Relaxed point defects in AgInMg2S4 (Pmn21)

Each is one defect in a periodic cell, named by the atoms that it adds and removes. Nearby atoms may have rearranged, and its site needn't be the most stable one. Unless it was free, the lattice is the bulk crystal's, which may come from another functional.

In in place of one S atom (Ag6In7Mg12S23, charge -2, atomic moments summing to 0.4 μB), loosely relaxed in r2SCAN+rVV10:
48
Lattice="0 6.9392 -6.6012 8.1669 0 -6.6012 -8.1669 -6.9392 -6.6012" pbc="T T T"
S -0.011 -1.174 -17.374
In -0.085 1.085 -16.21
S -2.111 -2.624 -14.25
S -0.13 -5.749 -14.112
S 6.039 4.648 -14.055
S 4.005 1.221 -13.903
In -0.267 0.891 -13.411
Mg -2.159 -4.76 -13.181
Ag 0.062 -1.886 -13.043
In -2.801 -0.54 -13.015
Mg 2.081 2.337 -12.881
S 6.175 2.298 -10.963
S -2 -4.62 -10.777
S 1.853 -4.633 -10.788
S 4.001 -1.297 -10.785
S -3.891 -1.212 -10.79
S 4.114 5.712 -10.685
S -2.175 2.468 -10.58
S 0.022 -1.303 -10.52
S 2.177 2.509 -10.484
In 0.021 1.231 -10.365
Mg -6.06 -2.254 -10.291
Mg 6.178 4.575 -10.043
Ag -4.123 -5.683 -9.888
Ag -4.268 1.133 -9.875
Ag 4.221 1.08 -9.868
Mg -2.042 -2.401 -9.806
Mg 2.048 -2.429 -9.836
Mg 2.1 4.787 -9.603
S -6.022 -2.429 -7.717
S -0.007 1.286 -7.727
S -4.321 -5.674 -7.372
S 2.04 -2.425 -7.389
S -2.095 -2.212 -7.365
S 3.995 1.067 -7.345
S 2.379 4.71 -7.262
Mg -2.002 2.286 -6.827
Mg 1.975 2.414 -6.825
In -4.209 -1.138 -6.674
Ag 0.154 5.624 -6.746
Mg -6.336 -4.65 -6.615
Ag 0.061 -0.956 -6.566
In 4.015 -1.23 -6.525
Mg -2.524 -4.374 -6.402
S 1.967 2.326 -4.328
S 0.05 -1.146 -4.012
In -0.004 1.247 -3.362
Mg -2.052 -2.168 -3.281

In in place of one S atom (Ag6In7Mg12S23, charge -4, atomic moments summing to 0.6 μB), loosely relaxed in r2SCAN+rVV10:
48
Lattice="0 6.9392 -6.6012 8.1669 0 -6.6012 -8.1669 -6.9392 -6.6012" pbc="T T T"
S -0.014 -1.167 -17.368
In -0.28 1.138 -16.154
S -2.102 -2.621 -14.31
S -0.088 -5.746 -14.133
S 6.034 4.683 -14.059
S -4.21 1.202 -13.884
S 4.091 1.225 -13.929
In -0.053 0.881 -13.394
Mg -2.131 -4.731 -13.255
Ag 0.181 -1.826 -13.05
Mg -2.315 2.529 -12.978
In -2.544 -0.526 -12.927
Mg 2.188 2.336 -12.872
S 6.204 2.325 -10.993
S -2.153 -4.645 -10.871
S 1.772 -4.716 -10.77
S -3.886 -1.259 -10.804
S 3.878 -1.186 -10.767
S 4.122 5.773 -10.698
S -0.035 -1.524 -10.469
In -0.082 1.241 -10.466
S -2.435 2.595 -10.541
S 2.244 2.601 -10.507
Mg -6.064 -2.241 -10.272
Mg 6.173 4.598 -10.072
Ag -4.348 1.043 -9.892
Ag 4.225 1.174 -9.883
Ag -4.177 -5.673 -9.761
Mg -2.09 -2.488 -9.758
Mg 2.015 -2.513 -9.84
Mg 2.115 4.804 -9.628
S -5.945 -2.577 -7.752
S 0.026 1.274 -7.701
S 2.059 -2.417 -7.38
S 4.009 1.088 -7.367
S -2.164 -2.191 -7.326
S 2.347 4.715 -7.285
Mg -1.943 2.305 -6.865
Mg 1.977 2.421 -6.856
In -4.299 -1.121 -6.66
Ag 0.144 5.635 -6.71
Mg -6.25 -4.732 -6.576
Ag 0.018 -0.986 -6.573
In 4.006 -1.202 -6.533
S 1.977 2.334 -4.346
S 0.007 -1.144 -3.996
In 0.008 1.257 -3.389
Mg -2.172 -2.098 -3.302

In in place of one Ag atom (Ag5In7Mg12S24, charge +2), relaxed in r2SCAN+rVV10:
48
Lattice="0 6.9392 -6.6012 8.1669 0 -6.6012 -8.1669 -6.9392 -6.6012" pbc="T T T"
S 0.007 -1.192 -17.193
In -0.005 1.169 -16.595
S 0.005 -5.671 -14.018
S -2.047 -2.321 -14.039
S 2.074 -2.308 -14.037
S -4.064 1.184 -13.954
S 0.008 1.222 -14.016
S 6.09 4.606 -14.033
S 4.096 1.188 -13.935
Mg -2.047 -4.715 -13.184
In 0.009 -1.155 -13.239
In -4.155 -1.135 -13.169
Mg -2.08 2.347 -13.169
Mg 2.104 2.356 -13.175
S 1.998 -4.594 -10.759
S 2.027 2.339 -10.756
S -2.032 2.351 -10.752
S -2.011 -4.605 -10.744
S -4.08 -1.257 -10.717
S 4.092 -1.277 -10.714
S 0.002 -1.136 -10.726
S 6.162 2.309 -10.75
S 4.082 5.652 -10.729
Mg -6.119 -2.337 -9.967
Mg 6.117 4.597 -9.985
Ag -4.118 -5.826 -9.904
Mg -2.071 -2.328 -9.923
Mg 2.079 -2.327 -9.896
Ag -4.103 1.145 -9.86
In -0.004 1.304 -9.89
Mg 2.043 4.635 -9.903
Ag 4.083 1.131 -9.845
S -2.087 -2.346 -7.496
S 2.048 -2.335 -7.476
S 2.11 4.573 -7.453
S -0.008 1.236 -7.447
S 4.077 1.163 -7.315
Mg -6.12 -4.692 -6.594
In 4.075 -1.195 -6.601
Mg -2.022 2.323 -6.593
Mg 2.034 2.28 -6.592
Ag 0.022 5.78 -6.571
Ag -0.014 -1.151 -6.532
In -3.985 -1.114 -6.546
S 1.991 2.326 -4.15
S 0 -1.184 -4.01
Mg -2.03 -2.3 -3.263
In -0.007 1.163 -3.293

In in place of one Ag atom (Ag5In7Mg12S24, charge +1, atomic moments summing to 0.7 μB), relaxed in r2SCAN+rVV10:
48
Lattice="0 6.9392 -6.6012 8.1669 0 -6.6012 -8.1669 -6.9392 -6.6012" pbc="T T T"
S 0.004 -1.167 -17.128
In -0.006 1.22 -16.546
S -2.204 -2.426 -14.114
S 0.009 -5.646 -14.02
S 0.009 1.349 -14.04
S 6.093 4.62 -14.031
S -4.043 1.14 -13.942
S 4.092 1.178 -13.923
In 0.005 -1.199 -13.301
Mg -2.074 -4.712 -13.204
In -4.16 -1.193 -13.198
Mg -2.069 2.348 -13.169
Mg 2.089 2.351 -13.175
S -2.016 -4.593 -10.77
S 2.002 -4.59 -10.782
S 6.164 2.31 -10.769
S -4.068 -1.257 -10.741
S 4.098 -1.277 -10.726
S -2.019 2.348 -10.74
S 2.007 2.34 -10.747
S 4.065 5.661 -10.738
S 0.005 -1.149 -10.624
Mg -6.091 -2.333 -9.959
Mg 6.094 4.597 -9.98
Ag -4.104 -5.813 -9.887
Mg -2.056 -2.32 -9.9
Mg 2.068 -2.319 -9.9
Ag -4.11 1.142 -9.857
Ag 4.079 1.132 -9.863
In -0.007 1.241 -9.879
Mg 2.036 4.628 -9.886
S -5.932 -2.394 -7.496
S -2.026 -2.337 -7.467
S 2.077 -2.34 -7.472
S -0.012 1.263 -7.425
S 2.02 4.597 -7.436
S 4.056 1.151 -7.328
Mg -6.08 -4.69 -6.613
In 4.069 -1.194 -6.603
In -3.97 -1.148 -6.572
Mg -2.035 2.329 -6.606
Mg 2.03 2.299 -6.6
Ag 0.032 -1.127 -6.53
Ag -0.021 5.833 -6.493
S 1.994 2.326 -4.161
S 0.001 -1.176 -4.002
Mg -2.033 -2.302 -3.267
In -0.005 1.175 -3.294

In in place of one Mg atom (Ag6In7Mg11S24, charge +1), loosely relaxed in r2SCAN+rVV10:
48
Lattice="0 6.9392 -6.6012 8.1669 0 -6.6012 -8.1669 -6.9392 -6.6012" pbc="T T T"
S 0.001 -1.168 -17.217
In -0.043 1.172 -16.496
S -2.066 -2.332 -14.07
S 2.068 -2.299 -14.06
S 6.08 4.6 -14.057
S 0.006 -5.699 -14.044
S -4.06 1.155 -13.95
S 0.002 1.289 -14.04
S 4.077 1.173 -13.92
Mg -2.054 -4.612 -13.207
In -4.086 -1.24 -13.195
Mg -2.013 2.341 -13.179
Mg 2.044 2.316 -13.179
Ag -0.038 -1.09 -13.137
S -1.995 -4.582 -10.77
S -2.002 2.342 -10.753
S 6.154 2.33 -10.754
S 2.017 -4.606 -10.738
S -4.083 -1.269 -10.733
S 4.088 -1.29 -10.723
S 2 2.332 -10.746
S 4.084 5.657 -10.727
S 0.003 -1.164 -10.614
Ag -4.082 -5.809 -9.926
Mg -6.127 -2.311 -9.941
Mg -2.035 -2.298 -9.905
Mg 2.038 -2.272 -9.882
Ag 4.065 1.123 -9.861
In -0.002 1.193 -9.882
Mg 2.046 4.618 -9.906
Mg 6.121 4.619 -9.917
Ag -4.047 1.118 -9.846
S -2.092 -2.341 -7.468
S 2.08 -2.349 -7.453
S 2.078 4.593 -7.458
S -0.004 1.269 -7.415
S 4.098 1.162 -7.317
In -6.115 -4.616 -6.607
In -4.037 -1.16 -6.57
In 4.079 -1.192 -6.595
Ag 0 -1.148 -6.565
Mg -2.043 2.318 -6.601
Mg 2.05 2.298 -6.614
Ag -0.007 5.74 -6.549
S 2.011 2.344 -4.156
S 0.006 -1.182 -4.018
In 0.001 1.176 -3.37
Mg -2.034 -2.313 -3.29

In in place of one Mg atom (Ag6In7Mg11S24, charge -1), relaxed in r2SCAN+rVV10:
48
Lattice="0 6.9392 -6.6012 8.1669 0 -6.6012 -8.1669 -6.9392 -6.6012" pbc="T T T"
S -0.059 -1.14 -17.234
In -0.047 1.166 -16.339
S 2.015 -1.82 -14.228
S -3.658 0.933 -14.164
S -1.984 -2.5 -14.068
S 6.09 4.619 -14.09
S 4.186 1.245 -13.909
S 0.014 1.3 -13.88
In -3.953 -1.266 -13.264
Mg 2.105 2.32 -13.264
Mg -2.099 -4.733 -13.172
Ag -0.111 -1.134 -13.062
Mg -2.018 2.335 -13.15
S -4.046 -1.315 -10.8
S 2.01 2.337 -10.792
S 6.126 2.353 -10.795
S -1.981 -4.601 -10.745
S 4.067 -1.277 -10.732
S -2.028 2.35 -10.717
S 4.094 5.643 -10.729
S -0.002 -1.165 -10.54
S 1.976 -4.625 -10.407
Ag -4.163 -5.755 -10.015
Mg -6.145 -2.217 -9.976
Mg -2.046 -2.334 -9.882
Ag -4.084 1.045 -9.866
Ag 4.07 1.136 -9.851
In 0.003 1.215 -9.926
Mg 2.043 4.614 -9.929
Mg 6.131 4.612 -9.887
Mg 2.04 -2.308 -9.826
S 7.898 1.029 -7.501
S 2.155 4.559 -7.488
S -2.123 -2.33 -7.442
S 2.08 -2.294 -7.393
S 0.01 1.297 -7.45
S 4.003 1.149 -7.303
In -6.043 -4.571 -6.682
In 4.108 -1.195 -6.584
In -4.096 -1.104 -6.607
Ag -0.043 -1.116 -6.606
Mg 2.015 2.318 -6.56
Mg -1.988 2.371 -6.613
Ag 0.095 5.671 -6.542
S 0.009 -1.192 -4.067
S 1.906 2.383 -4.127
Mg -2.043 -2.287 -3.32
In -0.089 1.157 -3.298

Mg in place of one In atom (Ag12In11Mg25S48, charge -1), relaxed in r2SCAN+rVV10:
96
Lattice="8.1669 6.9392 -6.6012 -8.1669 6.9392 -6.6012 0 13.8783 6.6012" pbc="T T T"
S 0.008 12.728 -10.578
Mg -1.99 11.59 -9.91
Mg 2.004 11.588 -9.907
Mg -0.001 15.054 -9.892
S -2.083 11.516 -7.451
S -0.008 15.159 -7.456
S -2.084 18.461 -7.466
S 2.077 18.46 -7.469
S 0 8.205 -7.428
S 2.087 11.513 -7.45
S -0.001 22.085 -7.423
S -4.092 8.094 -7.325
S 4.093 8.092 -7.323
S -4.09 15.031 -7.311
S 4.081 15.03 -7.311
Mg -2.052 9.238 -6.6
Mg 2.053 9.235 -6.598
In -4.082 12.674 -6.598
In 4.084 12.674 -6.597
Ag 0.003 12.779 -6.592
Mg -2.01 16.156 -6.624
Mg 1.997 16.154 -6.627
Ag -0.003 19.654 -6.567
Mg -6.13 9.243 -6.545
Mg 6.131 9.243 -6.544
Ag 0.001 26.625 -6.479
S -6.209 9.262 -4.153
S -2.011 9.269 -4.153
S 2.01 9.272 -4.152
S 6.206 9.259 -4.152
S -6.176 16.226 -4.157
S -2.012 16.226 -4.161
S 2.002 16.228 -4.163
S 6.167 16.223 -4.156
S -2.008 23.158 -4.155
S 2.014 23.158 -4.156
S -4.081 5.657 -4.119
S 4.089 5.654 -4.121
S -4.085 12.614 -4.124
S 4.084 12.613 -4.122
S -4.09 19.542 -4.133
S 4.087 19.539 -4.134
S 0.004 5.77 -4.013
S -0.002 12.705 -4.022
S -0.002 19.657 -4.013
Mg -2.04 4.622 -3.3
Mg 2.05 4.622 -3.3
Ag -4.145 8.103 -3.269
In -0.001 8.131 -3.299
Ag 4.139 8.1 -3.271
Mg -6.124 11.505 -3.33
Mg 6.122 11.502 -3.327
Mg -2.047 11.562 -3.312
Mg 2.045 11.564 -3.31
Ag -4.092 15.023 -3.256
Ag 4.075 15.025 -3.258
In -0.005 15.069 -3.329
Mg -6.132 18.509 -3.3
Mg -2.044 18.507 -3.305
Mg 2.041 18.507 -3.304
Mg 6.13 18.507 -3.303
Ag -4.091 21.964 -3.267
In 0.003 22.021 -3.302
Ag 4.093 21.959 -3.264
S -2.082 4.58 -0.861
S 2.083 4.58 -0.861
S -2.083 11.524 -0.863
S 2.077 11.527 -0.861
S -6.091 18.472 -0.861
S -2.089 18.471 -0.86
S 2.091 18.472 -0.86
S 6.095 18.472 -0.863
S 0.001 1.268 -0.831
S -0.005 8.206 -0.824
S -0.002 15.149 -0.849
S -4.087 15.035 -0.709
S 4.084 15.036 -0.71
Ag 0.001 5.779 0.044
Mg -2.055 9.238 -0.001
Mg 2.045 9.239 -0.002
In -4.095 12.669 -0.008
Ag -0.005 12.733 0.03
In 4.088 12.671 -0.007
Mg -6.127 16.191 0.002
Mg -2.041 16.183 -0.015
Mg 2.038 16.184 -0.016
Mg 6.126 16.191 0.003
In -4.093 19.625 0.015
In 4.097 19.623 0.013
Ag 0 19.664 0.041
S -1.995 16.221 2.426
S 1.996 16.222 2.424
S -0.002 5.761 2.589
S -0.001 12.719 2.573
In -0.004 8.112 3.304
In 0 15.074 3.312
